Relaxed surfaces of NaOsO3 (R-3)

Miller indices refer to the conventional cell with roughly a = 5.2 Å, c = 15.8 Å. A slab's termination, or an adsorbate's site, needn't be the most stable one. Unless it was free, the lattice is the bulk crystal's, which may come from another functional.

A (0001) slab (6 Na, 18 O and 6 Os atoms), relaxed in r2SCAN:
30
Lattice="5.3024 0 0 2.6512 4.592 0 0 0 29.3775" pbc="T T F"
Na 5.302 0.001 7.663
O 3.26 0.018 8.474
O 1.035 1.761 8.474
O 3.657 2.816 8.474
Os 5.302 3.062 9.492
Os 2.651 1.532 9.558
O 4.318 1.753 10.579
O 6.928 2.865 10.579
O 4.66 4.569 10.579
Na 5.302 0.001 11.687
Na 5.302 3.061 12.55
O 3.695 0.199 13.636
O 0.976 1.292 13.636
O 3.282 3.101 13.636
Os 2.651 1.531 14.624
Os 0 0 14.754
O 1.675 0.239 15.741
O 4.258 1.331 15.741
O 2.02 3.022 15.741
Na 5.302 3.061 16.828
Na 2.651 1.53 17.691
O 5.944 1.553 18.799
O 3.676 3.258 18.799
O 6.287 4.37 18.799
Os 2.651 4.591 19.82
Os 5.302 3.06 19.885
O 4.693 1.513 20.904
O 6.948 3.306 20.904
O 4.267 4.362 20.904
Na 2.651 1.53 21.714
